Relaxed structures from a DFT study of Gd on Ge's site in GeSi3 (P-4m2)

They can include metastable forms and reference structures, such as a clean host or a free molecule. Learned potentials proposed many of the starting structures, and made any amorphous part.

A periodic cell (GdGe23Si72, charge -1), relaxed in r2SCAN:
96
Lattice="7.7711 0 -10.9852 3.8855 11.6566 -5.4926 7.7711 3.8855 10.9852" pbc="T T T"
Si 9.703 7.773 -12.387
Si 9.706 11.698 -12.393
Si 13.59 11.688 -12.399
Ge 7.769 3.851 -10.965
Ge 7.768 7.725 -10.979
Ge 11.646 7.773 -10.969
Ge 7.774 11.636 -10.984
Ge 11.65 11.649 -10.99
Si 7.764 1.901 -9.577
Si 7.762 5.801 -9.573
Si 11.652 5.821 -9.577
Si 7.783 9.677 -9.611
Si 11.654 9.714 -9.569
Si 15.534 13.582 -9.599
Si 5.863 9.751 -8.272
Si 5.844 1.987 -8.237
Si 9.69 1.984 -8.235
Si 9.708 5.826 -8.234
Si 9.706 9.716 -8.238
Si 13.602 9.714 -8.237
Si 5.847 11.716 -6.989
Si 5.805 3.902 -6.886
Si 9.731 3.899 -6.875
Si 5.853 7.803 -6.931
Si 9.711 7.773 -6.898
Si 13.596 7.769 -6.899
Si 9.731 11.662 -6.898
Si 13.608 11.659 -6.896
Ge 3.882 3.874 -5.49
Ge 7.766 3.885 -5.502
Ge 11.664 3.891 -5.474
Ge 7.768 7.766 -5.491
Ge 11.653 7.763 -5.492
Ge 7.765 11.674 -5.538
Ge 11.667 11.653 -5.491
Ge 15.548 11.653 -5.489
Gd 4.029 10.906 -5.063
Si 3.897 1.937 -4.116
Si 7.77 1.94 -4.096
Si 3.874 5.821 -4.096
Si 7.772 5.818 -4.088
Si 11.674 5.83 -4.073
Si 7.782 9.731 -4.119
Si 11.658 9.706 -4.089
Si 15.538 9.702 -4.091
Si 11.647 13.595 -4.087
Si 15.518 13.613 -4.111
Si 3.871 8.592 -3.288
Si 5.828 1.944 -2.754
Si 5.825 5.834 -2.755
Si 9.712 1.946 -2.749
Si 9.715 5.832 -2.747
Si 13.608 5.812 -2.727
Si 5.886 9.721 -2.711
Si 9.711 9.712 -2.745
Si 13.599 9.702 -2.742
Si 17.475 9.72 -2.749
Si 13.592 13.59 -2.743
Si 17.417 13.627 -2.717
Si 1.924 3.89 -1.409
Si 5.817 3.889 -1.411
Si 9.692 3.891 -1.401
Si 13.631 3.881 -1.383
Si 5.823 7.765 -1.39
Si 9.708 7.768 -1.393
Si 13.61 7.76 -1.395
Si 13.597 11.644 -1.398
Si 9.705 11.657 -1.406
Ge 3.871 3.883 -0.008
Ge 7.752 3.881 -0.001
Ge 11.649 3.893 -0.033
Ge 7.772 7.743 0.024
Ge 11.66 7.763 0
Ge 7.757 11.642 -0.012
Ge 11.65 11.659 -0.002
Si 3.864 1.939 1.399
Si 7.781 5.807 1.422
Si 11.664 5.818 1.406
Si 7.771 9.701 1.401
Si 11.656 9.712 1.398
Si 11.655 13.597 1.409
Si 5.811 1.942 2.74
Si 5.827 5.822 2.748
Si 9.713 9.708 2.742
Si 13.595 9.715 2.748
Si 9.687 13.63 2.73
Si 9.723 5.814 2.753
Si 5.826 3.881 4.093
Si 9.718 3.874 4.094
Si 9.718 7.763 4.086
Si 9.689 11.673 4.051
Ge 11.653 11.614 5.419
Ge 7.772 3.881 5.494
Ge 7.77 7.765 5.484
Si 7.767 5.829 6.893
Si 9.736 5.866 8.191

A periodic cell (GdGe11Si36, charge -1), relaxed in r2SCAN:
48
Lattice="-3.8855 -7.7711 -5.4926 3.8855 -7.7711 5.4926 -7.7711 3.8855 5.4926" pbc="T T T"
Si -2.01 -9.769 -2.693
Si -5.946 -5.827 -2.675
Si -1.963 -5.71 -2.67
Si -1.94 -11.696 -1.385
Si -5.864 -7.8 -1.39
Si -1.96 -7.744 -1.436
Si -5.861 -3.894 -1.381
Si -1.934 -3.834 -1.325
Ge -3.885 -7.753 -0.035
Ge -0.024 -7.749 0.015
Ge -7.808 -3.851 -0.038
Ge -3.91 -3.894 0.027
Ge 0.008 -3.92 0.044
Gd -10.875 -3.79 0.611
Si -3.842 -9.691 1.336
Si 0.047 -9.674 1.414
Si 0.027 -5.85 1.43
Si -7.86 -5.82 1.38
Si -3.908 -5.839 1.412
Si -7.856 -1.909 1.38
Si -3.932 -1.94 1.4
Si -0.169 -2.179 1.595
Si -0.105 -13.165 1.706
Si -5.783 -9.657 2.623
Si -1.924 -9.736 2.729
Si -5.883 -5.822 2.728
Si -5.89 -1.947 2.73
Si 1.97 -9.667 2.833
Si -1.945 -5.859 2.757
Si 1.969 -5.911 2.829
Si -2.077 -2.033 2.864
Si -5.696 -11.655 3.759
Si -5.835 -7.78 4.051
Si -1.886 -7.808 4.087
Si -5.865 -3.888 4.081
Si -5.864 0.008 4.068
Si -2.018 -3.961 4.164
Si 2.271 -7.796 4.271
Ge 0.137 -7.82 5.412
Ge -3.878 -7.767 5.45
Ge -7.761 -7.698 5.487
Ge -3.952 -3.932 5.544
Ge -0.013 -3.911 5.499
Ge -3.934 -0.007 5.49
Si 0.005 -5.905 6.822
Si -3.934 -5.879 6.907
Si -3.92 -1.945 6.891
Si -1.919 -5.891 8.126

A periodic cell (GdGe11Si36, charge +1), relaxed in r2SCAN:
48
Lattice="-3.8855 -7.7711 -5.4926 3.8855 -7.7711 5.4926 -7.7711 3.8855 5.4926" pbc="T T T"
Si -5.731 -5.913 -2.82
Si -1.888 -9.702 -2.657
Si -5.735 -3.935 -1.46
Si -1.944 -11.661 -1.386
Si -5.847 -7.758 -1.362
Si -1.933 -7.727 -1.398
Si -1.991 -3.888 -1.443
Ge -3.882 -11.628 0.002
Ge -0.004 -7.796 -0.006
Ge -3.867 -7.727 -0.012
Ge -7.619 -3.857 0.005
Ge -3.871 -3.874 0.019
Ge -0.053 -3.944 0.04
Ge -7.771 -7.72 0.052
Si 0.043 -13.967 1.193
Si -0.047 -9.799 1.348
Si -3.843 -9.662 1.353
Si -0.04 -5.873 1.431
Si -7.77 -5.777 1.425
Si -3.897 -5.811 1.416
Si -7.731 -1.909 1.409
Si -3.888 -1.921 1.42
Si -0.04 -1.971 1.738
Si -1.941 -9.731 2.748
Si 1.841 -9.693 2.713
Si -5.759 -9.569 2.682
Si 1.899 -5.75 2.695
Si -9.726 -1.993 2.651
Si -1.976 -5.834 2.78
Si -5.833 -5.75 2.769
Si -5.824 -1.872 2.777
Si -2.034 -1.981 2.884
Si -5.617 -11.372 4.109
Si -1.994 -7.782 4.099
Si -5.843 -7.693 4.095
Si 1.729 -7.613 4.054
Si -5.825 -3.82 4.114
Si -5.814 0.079 4.125
Si -1.979 -3.936 4.17
Gd -7.723 2.633 4.626
Ge -7.769 -7.955 5.482
Ge -0.099 -7.753 5.521
Ge -3.918 -7.746 5.512
Ge -3.911 -3.859 5.552
Si -3.895 -5.803 6.927
Si 0.062 -5.794 6.889
Si -3.881 -1.905 6.919
Si -1.849 -5.737 8.214

A periodic cell (GdGe23Si72, charge +1), relaxed in r2SCAN:
96
Lattice="7.7711 0 -10.9852 3.8855 11.6566 -5.4926 7.7711 3.8855 10.9852" pbc="T T T"
Si 9.647 9.667 -13.634
Si 9.699 7.717 -12.351
Si 13.61 11.649 -12.38
Si 9.705 11.659 -12.382
Ge 11.669 7.743 -10.99
Ge 11.657 11.636 -10.997
Si 7.761 1.588 -9.834
Si 7.756 5.725 -9.607
Si 11.66 5.809 -9.588
Si 7.83 9.682 -9.635
Si 11.679 9.696 -9.6
Si 15.493 13.619 -9.615
Si 9.655 1.826 -8.37
Si 9.701 5.774 -8.278
Si 5.921 9.741 -8.29
Si 9.739 9.684 -8.265
Si 13.616 9.703 -8.252
Si 5.872 3.826 -6.989
Si 9.677 3.802 -6.988
Si 9.694 7.742 -6.941
Si 5.836 7.777 -6.895
Si 13.598 7.766 -6.911
Si 9.793 11.632 -6.923
Si 13.627 11.649 -6.911
Si 6.057 11.867 -6.929
Ge 11.619 3.868 -5.566
Ge 7.775 3.851 -5.54
Ge 7.782 7.765 -5.503
Ge 11.63 7.78 -5.549
Ge 11.706 11.645 -5.506
Ge 7.903 11.653 -5.488
Ge 15.547 11.655 -5.49
Ge 3.889 7.706 -5.402
Si 11.595 5.839 -4.178
Si 7.771 1.931 -4.113
Si 3.933 1.963 -4.146
Si 3.9 5.748 -4.069
Si 7.768 5.805 -4.127
Si 7.783 9.708 -4.091
Si 11.656 9.706 -4.107
Si 15.54 9.711 -4.094
Si 11.66 13.589 -4.102
Si 15.544 13.6 -4.091
Si 3.893 9.705 -3.767
Si 13.53 5.901 -2.855
Si 5.841 1.922 -2.761
Si 9.695 1.936 -2.752
Si 5.851 5.794 -2.75
Si 9.698 5.821 -2.776
Si 13.592 9.72 -2.758
Si 9.726 13.594 -2.75
Si 13.599 13.597 -2.755
Si 9.725 9.703 -2.749
Si 5.911 9.654 -2.65
Si 1.93 3.896 -1.402
Si 5.811 3.86 -1.409
Si 9.642 3.886 -1.424
Si 13.385 4.096 -1.423
Si 5.869 7.712 -1.361
Si 9.718 7.758 -1.411
Si 13.586 7.782 -1.429
Si 9.72 11.659 -1.403
Si 13.597 11.662 -1.408
Ge 3.873 3.868 -0.01
Ge 7.733 3.878 0
Ge 11.535 3.895 0.015
Ge 15.521 7.607 -0.029
Ge 7.807 7.74 0.025
Ge 11.658 7.762 -0.015
Ge 15.528 11.567 -0.002
Ge 7.782 11.651 -0.005
Ge 11.66 11.656 0.004
Si 3.904 1.934 1.401
Si 7.782 5.811 1.421
Si 11.64 5.835 1.408
Si 7.786 9.714 1.4
Si 11.659 9.711 1.393
Si 11.663 13.625 1.408
Si 13.656 5.731 2.627
Si 5.83 5.815 2.742
Si 9.729 9.722 2.741
Si 13.599 9.695 2.726
Si 9.64 13.641 2.711
Si 9.713 5.828 2.761
Si 5.83 3.877 4.084
Si 9.716 3.881 4.088
Si 9.714 7.782 4.091
Si 9.715 11.677 4.104
Gd 11.681 14.275 4.62
Ge 11.708 7.744 5.411
Ge 7.772 3.897 5.484
Ge 11.652 3.882 5.482
Ge 7.766 7.772 5.482
Si 7.769 5.836 6.888
Si 9.768 5.916 8.149
Si 9.705 9.7 8.235

A periodic cell (GdGe11Si36, charge +1), relaxed in r2SCAN:
48
Lattice="-3.8855 -7.7711 -5.4926 3.8855 -7.7711 5.4926 -7.7711 3.8855 5.4926" pbc="T T T"
Gd -3.887 -7.69 -4.648
Si -5.904 -5.786 -2.722
Si -2.022 -11.698 -1.428
Si -5.802 -7.779 -1.418
Si -1.985 -7.777 -1.441
Si -5.859 -3.845 -1.37
Si -1.966 -3.842 -1.405
Ge -3.881 -7.78 0
Ge -7.831 -3.883 -0.019
Ge -3.892 -3.891 -0.006
Si -3.909 -9.711 1.401
Si -0.012 -9.7 1.387
Si -0.006 -5.892 1.394
Si -7.781 -5.841 1.361
Si -3.89 -5.827 1.381
Si -7.781 -1.927 1.364
Si -3.906 -1.94 1.359
Si -0.041 -2.503 1.587
Si -0.028 -12.894 1.714
Si -5.84 -9.746 2.744
Si -1.964 -9.71 2.731
Si 1.934 -9.676 2.747
Si -9.717 -5.872 2.733
Si 1.927 -5.883 2.748
Si -5.838 -5.822 2.71
Si -1.957 -5.83 2.733
Si -5.838 -1.953 2.711
Si -2.003 -1.987 2.761
Si -9.689 -1.896 2.752
Si -5.794 -7.77 4.021
Si -5.792 -0.005 4.017
Si -5.929 -11.643 4.12
Si -1.955 -7.77 4.076
Si 2.024 -7.781 4.144
Si -5.83 -3.889 4.061
Si -1.983 -3.922 4.123
Ge -7.786 -7.655 5.312
Ge 0.01 -7.77 5.44
Ge -7.778 -3.898 5.449
Ge -7.755 -0.153 5.351
Ge -3.9 -7.759 5.473
Ge -3.923 -3.899 5.513
Ge -0.035 -3.881 5.508
Ge -3.891 -0.021 5.467
Si -3.904 -5.844 6.897
Si -0.049 -5.844 6.87
Si -3.897 -1.95 6.893
Si -1.963 -5.788 8.25

A periodic cell (GdGe23Si72, atomic moments summing to 0.5 μB), relaxed in r2SCAN:
96
Lattice="7.7711 0 -10.9852 3.8855 11.6566 -5.4926 7.7711 3.8855 10.9852" pbc="T T T"
Si 9.737 9.69 -13.734
Si 9.725 7.766 -12.398
Si 9.705 11.616 -12.366
Si 13.607 11.643 -12.364
Ge 11.658 7.78 -10.985
Ge 11.654 11.677 -10.979
Gd 8.243 0.766 -10.663
Si 7.774 5.885 -9.58
Si 11.658 5.851 -9.57
Si 7.802 9.709 -9.621
Si 11.66 9.732 -9.579
Si 15.582 13.634 -9.541
Si 7.71 2.896 -8.864
Si 9.716 5.842 -8.234
Si 9.712 9.725 -8.242
Si 13.603 9.726 -8.239
Si 9.777 1.977 -8.15
Si 5.987 11.548 -7.155
Si 5.829 3.871 -6.897
Si 5.82 7.745 -6.885
Si 9.714 7.791 -6.891
Si 13.605 7.786 -6.896
Si 9.726 11.674 -6.893
Si 13.612 11.668 -6.889
Si 9.743 3.933 -6.833
Ge 3.877 0.016 -5.476
Ge 3.888 3.943 -5.467
Ge 7.769 3.894 -5.474
Ge 3.893 7.835 -5.462
Ge 7.768 7.776 -5.496
Ge 11.66 7.793 -5.499
Ge 7.759 11.641 -5.514
Ge 11.666 11.679 -5.49
Ge 15.557 11.676 -5.491
Ge 11.69 3.922 -5.445
Si 3.917 1.987 -4.1
Si 7.783 1.958 -4.068
Si 7.773 5.848 -4.073
Si 3.895 5.886 -4.074
Si 11.667 5.878 -4.076
Si 7.747 9.715 -4.078
Si 11.653 9.737 -4.092
Si 15.546 9.73 -4.094
Si 3.883 9.826 -4.094
Si 11.66 13.626 -4.086
Si 15.561 13.627 -4.09
Si 9.704 9.718 -2.755
Si 13.602 9.729 -2.756
Si 13.612 13.614 -2.754
Si 5.836 1.961 -2.733
Si 9.732 1.953 -2.737
Si 5.83 5.85 -2.733
Si 9.723 5.836 -2.741
Si 13.595 5.816 -2.744
Si 5.802 9.694 -2.733
Si 1.973 3.878 -1.419
Si 5.846 3.909 -1.393
Si 9.732 3.896 -1.393
Si 5.851 7.781 -1.368
Si 9.711 7.782 -1.397
Si 13.576 7.777 -1.428
Si 9.707 11.658 -1.408
Si 13.606 11.675 -1.41
Si 13.746 3.947 -1.317
Ge 15.533 7.855 -0.052
Ge 3.897 3.909 0.001
Ge 7.788 3.909 0.006
Ge 11.707 3.891 -0.036
Ge 7.787 7.786 0.025
Ge 11.658 7.787 0.001
Ge 7.787 11.688 0.022
Ge 11.654 11.663 -0.018
Ge 15.569 11.678 -0.04
Si 3.881 1.957 1.382
Si 7.781 5.848 1.423
Si 11.627 5.828 1.373
Si 7.782 9.741 1.42
Si 11.652 9.733 1.403
Si 11.64 13.601 1.388
Si 13.629 13.475 2.637
Si 5.824 1.944 2.745
Si 13.596 9.701 2.736
Si 5.832 5.833 2.751
Si 9.72 5.846 2.759
Si 13.492 5.776 2.788
Si 9.724 9.745 2.759
Si 9.748 13.661 2.802
Si 5.828 3.895 4.097
Si 9.722 3.9 4.091
Si 9.729 7.802 4.099
Si 9.737 11.694 4.107
Ge 7.78 3.893 5.488
Ge 7.778 7.784 5.485
Si 7.759 5.849 6.887
Si 9.73 5.823 8.189
Si 9.719 9.718 8.227

A periodic cell (GdGe11Si36, atomic moments summing to 0.5 μB), relaxed in r2SCAN:
48
Lattice="-3.8855 -7.7711 -5.4926 3.8855 -7.7711 5.4926 -7.7711 3.8855 5.4926" pbc="T T T"
Gd -3.613 -7.34 -4.746
Si -1.962 -9.773 -2.761
Si -5.906 -5.852 -2.75
Si -1.948 -7.795 -1.451
Si -1.988 -11.71 -1.449
Si -5.822 -7.82 -1.439
Si -5.851 -3.897 -1.419
Si -1.931 -3.848 -1.383
Ge -3.875 -7.781 -0.046
Ge -7.827 -3.9 -0.047
Ge -3.899 -3.906 -0.011
Si -3.865 -9.725 1.329
Si -7.781 -1.943 1.34
Si 0.023 -9.795 1.389
Si -7.807 -5.855 1.351
Si -3.888 -5.852 1.369
Si 0.013 -5.896 1.37
Si -3.899 -1.953 1.361
Si -0.039 -2.209 1.454
Si -0.012 -12.577 2.042
Si -5.799 -9.733 2.646
Si -1.948 -9.742 2.706
Si -1.941 -5.862 2.712
Si -5.847 -5.845 2.686
Si -5.842 -1.964 2.701
Si -1.975 -2.019 2.744
Si 1.962 -9.672 2.786
Si -9.637 -1.891 2.792
Si -5.876 -11.645 3.98
Si -5.799 -7.802 3.993
Si -5.838 -3.913 4.039
Si -5.833 -0.016 4.026
Si -1.945 -7.802 4.053
Si -1.986 -3.942 4.087
Si 2.106 -7.758 4.198
Ge -7.766 -7.831 5.333
Ge -3.899 -7.775 5.448
Ge 0.027 -7.803 5.412
Ge -7.75 -0.094 5.448
Ge -3.906 -0.031 5.443
Ge -7.762 -3.936 5.465
Ge -3.92 -3.924 5.484
Ge -0.022 -3.914 5.462
Si -0.036 -5.873 6.826
Si -3.917 -5.861 6.877
Si -3.902 -1.963 6.857
Si -1.956 -5.838 8.191
Si -5.832 -2.014 8.231

A periodic cell (GdGe23Si72, atomic moments summing to 0.5 μB), relaxed in r2SCAN:
96
Lattice="7.7711 0 -10.9852 3.8855 11.6566 -5.4926 7.7711 3.8855 10.9852" pbc="T T T"
Si 9.698 7.756 -12.352
Si 9.73 11.63 -12.384
Si 13.596 11.644 -12.378
Ge 7.765 7.785 -10.971
Ge 11.656 7.776 -10.976
Ge 7.776 11.651 -10.986
Ge 11.661 11.663 -10.972
Gd 8.01 0.428 -10.242
Si 7.783 5.816 -9.592
Si 11.664 5.841 -9.569
Si 7.774 9.723 -9.577
Si 11.659 9.721 -9.569
Si 15.581 13.62 -9.537
Si 7.767 2.947 -8.941
Si 5.84 9.719 -8.252
Si 9.794 1.987 -8.159
Si 9.723 5.837 -8.232
Si 9.712 9.725 -8.236
Si 13.603 9.721 -8.23
Si 5.816 3.902 -6.868
Si 5.85 7.767 -6.921
Si 9.717 7.787 -6.888
Si 13.597 7.78 -6.887
Si 5.78 11.667 -6.947
Si 9.719 11.667 -6.883
Si 13.609 11.667 -6.885
Si 9.749 3.934 -6.831
Ge 3.877 3.88 -5.47
Ge 7.772 3.89 -5.473
Ge 7.772 7.77 -5.492
Ge 11.658 7.778 -5.483
Ge 7.74 11.652 -5.529
Ge 11.661 11.667 -5.49
Ge 15.552 11.661 -5.484
Ge 11.691 3.908 -5.439
Si 3.912 1.945 -4.104
Si 7.785 1.95 -4.07
Si 3.893 5.81 -4.076
Si 7.776 5.841 -4.074
Si 11.679 5.855 -4.058
Si 7.757 9.723 -4.096
Si 11.65 9.731 -4.086
Si 15.543 9.719 -4.084
Si 11.656 13.611 -4.083
Si 15.54 13.616 -4.09
Si 3.86 9.467 -4.02
Si 1.978 1.925 -2.79
Si 1.951 5.841 -2.752
Si 9.701 9.716 -2.751
Si 5.836 1.943 -2.741
Si 9.731 1.95 -2.736
Si 5.833 5.833 -2.735
Si 9.722 5.83 -2.738
Si 13.61 5.797 -2.718
Si 5.823 9.673 -2.737
Si 13.596 9.727 -2.747
Si 13.601 13.602 -2.745
Si 17.471 13.552 -2.73
Si 1.993 3.873 -1.45
Si 5.835 3.89 -1.394
Si 9.717 3.892 -1.389
Si 5.844 7.763 -1.365
Si 9.709 7.778 -1.398
Si 13.565 7.772 -1.432
Si 9.711 11.659 -1.405
Si 13.597 11.669 -1.393
Si 13.742 3.927 -1.279
Ge 15.554 7.818 -0.126
Ge 3.892 3.901 0.004
Ge 7.775 3.893 0.007
Ge 11.688 3.884 -0.029
Ge 7.784 7.768 0.026
Ge 11.653 7.782 0.005
Ge 7.786 11.676 0.015
Ge 11.648 11.668 0.002
Si 3.897 1.945 1.384
Si 7.779 5.83 1.424
Si 11.638 5.825 1.383
Si 7.772 9.724 1.411
Si 11.654 9.728 1.406
Si 11.657 13.607 1.417
Si 13.606 9.701 2.733
Si 5.826 1.948 2.751
Si 5.834 5.83 2.76
Si 9.722 5.832 2.761
Si 13.536 5.828 2.783
Si 9.713 9.721 2.751
Si 9.749 13.655 2.81
Si 5.833 3.891 4.105
Si 9.72 3.887 4.096
Si 9.714 7.781 4.101
Si 9.713 11.669 4.085
Ge 11.67 11.557 5.441
Ge 7.78 3.889 5.501
Ge 7.769 7.774 5.495
Si 7.772 5.84 6.902

A periodic cell (GdGe11Si36, charge +1), relaxed in HSE06:
48
Lattice="-3.8855 -7.7711 -5.4926 3.8855 -7.7711 5.4926 -7.7711 3.8855 5.4926" pbc="T T T"
Gd -3.791 -7.655 -4.576
Si -5.897 -5.786 -2.751
Si -1.975 -7.777 -1.463
Si -2.005 -11.707 -1.44
Si -5.79 -7.779 -1.444
Si -5.845 -3.855 -1.392
Si -1.945 -3.836 -1.411
Ge -7.833 -3.885 -0.056
Ge -3.874 -7.782 -0.02
Ge -3.881 -3.894 -0.023
Si -7.772 -5.84 1.329
Si -7.769 -1.934 1.331
Si -3.9 -1.936 1.329
Si -3.89 -9.718 1.377
Si 0.016 -9.712 1.387
Si 0.02 -5.903 1.393
Si -3.88 -5.832 1.362
Si -0.02 -2.511 1.56
Si -0.006 -12.827 1.756
Si -5.828 -9.754 2.715
Si -1.947 -9.719 2.711
Si -9.697 -5.881 2.719
Si -5.833 -5.831 2.686
Si -1.943 -5.833 2.714
Si -5.829 -1.956 2.686
Si -1.99 -1.984 2.725
Si -9.655 -1.879 2.75
Si -5.782 -7.782 3.997
Si -5.814 -3.895 4.033
Si -5.779 -0.004 3.99
Si -5.962 -11.641 4.112
Si -1.95 -7.776 4.055
Si -1.968 -3.916 4.094
Si 2.103 -7.78 4.213
Ge -7.766 -7.695 5.298
Ge -7.731 -0.167 5.339
Ge 0.02 -7.771 5.408
Ge -7.756 -3.906 5.43
Ge -3.882 -0.026 5.442
Ge -3.893 -7.757 5.454
Ge -3.908 -3.899 5.489
Ge -0.024 -3.885 5.484
Si -0.043 -5.85 6.84
Si -3.894 -5.843 6.877
Si -3.89 -1.952 6.872
Si -1.955 -5.783 8.228
Si -5.807 -5.769 8.253
Si -5.814 -2.023 8.251

A periodic cell (GdGe11Si36, net moment 1 μB), relaxed in HSE06:
48
Lattice="-3.8855 -7.7711 -5.4926 3.8855 -7.7711 5.4926 -7.7711 3.8855 5.4926" pbc="T T T"
Gd -3.533 -7.312 -4.812
Si -1.978 -9.773 -2.765
Si -5.919 -5.862 -2.74
Si -1.954 -7.796 -1.456
Si -1.979 -11.7 -1.435
Si -5.828 -7.831 -1.433
Si -5.866 -3.903 -1.406
Si -1.925 -3.839 -1.358
Ge -7.862 -3.907 -0.057
Ge -3.877 -7.779 -0.05
Ge -3.906 -3.913 -0.005
Si -3.864 -9.719 1.326
Si -7.786 -1.949 1.332
Si 0.022 -9.757 1.391
Si -7.817 -5.851 1.356
Si -3.901 -5.86 1.375
Si 0.008 -5.886 1.381
Si -3.908 -1.952 1.357
Si -0.067 -2.146 1.452
Si -0.022 -12.615 2.055
Si -5.799 -9.732 2.641
Si -1.95 -9.753 2.708
Si -1.95 -5.862 2.715
Si 1.942 -5.89 2.745
Si -5.86 -5.844 2.697
Si -5.852 -1.966 2.702
Si -1.997 -2.029 2.755
Si -9.63 -1.883 2.803
Si -5.876 -11.674 3.921
Si -5.796 -7.808 4.002
Si -1.919 -7.808 4.05
Si -5.843 -3.909 4.045
Si -5.835 -0.024 4.036
Si -1.992 -3.949 4.098
Si 2.14 -7.766 4.182
Ge -7.758 -7.805 5.365
Ge -3.881 -7.785 5.438
Ge 0.063 -7.809 5.4
Ge -7.775 -3.917 5.461
Ge -3.925 -3.93 5.489
Ge -0.022 -3.912 5.466
Ge -7.742 -0.068 5.474
Ge -3.907 -0.026 5.452
Si -0.027 -5.885 6.811
Si -3.913 -5.874 6.868
Si -3.904 -1.965 6.857
Si -1.943 -5.872 8.168
Si -5.802 -5.798 8.272

A periodic cell (GdGe11Si36, charge -1), relaxed in HSE06:
48
Lattice="-3.8855 -7.7711 -5.4926 3.8855 -7.7711 5.4926 -7.7711 3.8855 5.4926" pbc="T T T"
Gd -3.556 -7.138 -4.887
Si -5.897 -5.908 -2.761
Si -1.977 -9.796 -2.743
Si -1.956 -11.731 -1.438
Si -5.842 -7.854 -1.435
Si -1.941 -7.816 -1.45
Si -5.845 -3.942 -1.431
Si -1.942 -3.858 -1.37
Ge -3.879 -7.782 -0.058
Ge -7.839 -3.915 -0.061
Ge -3.912 -3.92 0.007
Ge 0.005 -3.865 0.01
Si -3.857 -9.726 1.314
Si -7.79 -1.965 1.338
Si 0.024 -9.753 1.373
Si -7.824 -5.855 1.366
Si -3.905 -5.867 1.384
Si -0.002 -5.838 1.355
Si -3.898 -1.954 1.369
Si -0.049 -2.003 1.448
Si -0.019 -12.483 2.197
Si -5.787 -9.749 2.636
Si -1.941 -9.776 2.699
Si -5.866 -5.857 2.703
Si -1.948 -5.886 2.716
Si 1.928 -5.902 2.725
Si -5.85 -1.964 2.705
Si 1.955 -9.7 2.767
Si -1.978 -2.05 2.763
Si -9.637 -1.912 2.805
Si -5.866 -11.694 3.921
Si -5.809 -7.827 4.003
Si -1.926 -7.835 4.048
Si -5.846 -3.912 4.042
Si 2.122 -7.777 4.149
Si -1.987 -3.974 4.092
Si -5.856 -0.02 4.052
Ge -7.756 -7.812 5.398
Ge -3.889 -7.796 5.442
Ge 0.06 -7.824 5.39
Ge -7.775 -3.898 5.468
Ge -3.923 -3.938 5.484
Ge -0.009 -3.929 5.46
Ge -3.915 -0.028 5.457
Si -0.016 -5.904 6.807
Si -3.916 -5.879 6.869
Si -3.903 -1.972 6.856
Si -1.934 -5.883 8.161

A periodic cell (GdGe11Si36, charge -2, net moment 1 μB), relaxed in HSE06:
48
Lattice="-3.8855 -7.7711 -5.4926 3.8855 -7.7711 5.4926 -7.7711 3.8855 5.4926" pbc="T T T"
Gd -3.653 -7.017 -4.815
Si -1.993 -9.785 -2.768
Si -5.872 -5.944 -2.769
Si -1.957 -11.719 -1.458
Si -1.956 -7.808 -1.473
Si -5.853 -7.86 -1.436
Si -5.828 -3.954 -1.445
Si -1.932 -3.844 -1.386
Ge -3.886 -7.796 -0.06
Ge -7.832 -3.936 -0.075
Ge -0.021 -7.791 -0.031
Ge -3.895 -3.915 0
Ge 0.004 -3.869 0.012
Si -3.872 -9.738 1.323
Si -0.008 -5.847 1.349
Si -7.778 -1.988 1.336
Si 0.028 -9.763 1.371
Si -7.819 -5.867 1.366
Si -3.897 -5.868 1.372
Si -3.877 -1.962 1.376
Si -0.026 -1.939 1.361
Si 0.009 -12.42 2.197
Si -5.795 -9.79 2.672
Si -1.942 -9.776 2.697
Si -5.851 -5.859 2.69
Si -1.949 -5.888 2.718
Si 1.91 -5.919 2.74
Si -5.833 -1.972 2.701
Si -1.929 -2.039 2.734
Si 1.953 -9.684 2.76
Si -9.616 -1.902 2.799
Si -5.937 -11.713 4.012
Si -5.803 -7.827 3.983
Si -5.848 -3.919 4.044
Si -1.93 -7.838 4.051
Si -1.979 -3.961 4.076
Si -5.851 -0.031 4.057
Si 2.121 -7.779 4.163
Ge -7.746 -7.79 5.369
Ge -3.896 -7.812 5.442
Ge 0.054 -7.824 5.401
Ge -3.918 -3.946 5.481
Ge -0.002 -3.94 5.46
Ge -3.913 -0.056 5.478
Si -0.017 -5.907 6.834
Si -3.913 -5.888 6.87
Si -3.913 -1.994 6.881
Si -1.94 -5.868 8.188

A periodic cell (GdGe11Si36, charge +1), relaxed in DD-RSH-CAM:
48
Lattice="-3.8855 -7.7711 -5.4926 3.8855 -7.7711 5.4926 -7.7711 3.8855 5.4926" pbc="T T T"
Gd -3.789 -7.651 -4.557
Si -5.898 -5.787 -2.751
Si -1.974 -7.776 -1.47
Si -2.007 -11.708 -1.445
Si -5.789 -7.779 -1.45
Si -5.851 -3.855 -1.396
Si -1.946 -3.833 -1.416
Ge -7.844 -3.886 -0.058
Ge -3.872 -7.784 -0.02
Ge -3.883 -3.895 -0.024
Si -7.775 -5.84 1.334
Si -7.77 -1.935 1.334
Si -3.899 -1.935 1.33
Si -3.89 -9.717 1.384
Si 0.017 -9.712 1.39
Si 0.022 -5.905 1.399
Si -3.879 -5.832 1.367
Si -0.022 -2.521 1.563
Si -0.007 -12.813 1.766
Si -5.83 -9.756 2.716
Si -1.945 -9.719 2.712
Si -9.7 -5.88 2.718
Si -5.834 -5.831 2.685
Si -1.942 -5.832 2.714
Si -5.83 -1.956 2.683
Si -1.991 -1.982 2.724
Si -9.655 -1.877 2.751
Si -5.78 -7.782 3.989
Si -5.814 -3.894 4.026
Si -5.775 -0.004 3.981
Si -5.979 -11.64 4.111
Si -1.946 -7.776 4.05
Si -1.968 -3.915 4.089
Si 2.121 -7.782 4.216
Ge -7.765 -7.695 5.293
Ge -7.728 -0.173 5.333
Ge 0.029 -7.771 5.403
Ge -7.755 -3.907 5.429
Ge -3.881 -0.027 5.442
Ge -3.891 -7.757 5.452
Ge -3.909 -3.898 5.489
Ge -0.025 -3.885 5.486
Si -0.044 -5.852 6.845
Si -3.895 -5.843 6.882
Si -3.891 -1.951 6.878
Si -1.956 -5.781 8.229
Si -5.807 -5.766 8.254
Si -5.814 -2.027 8.256
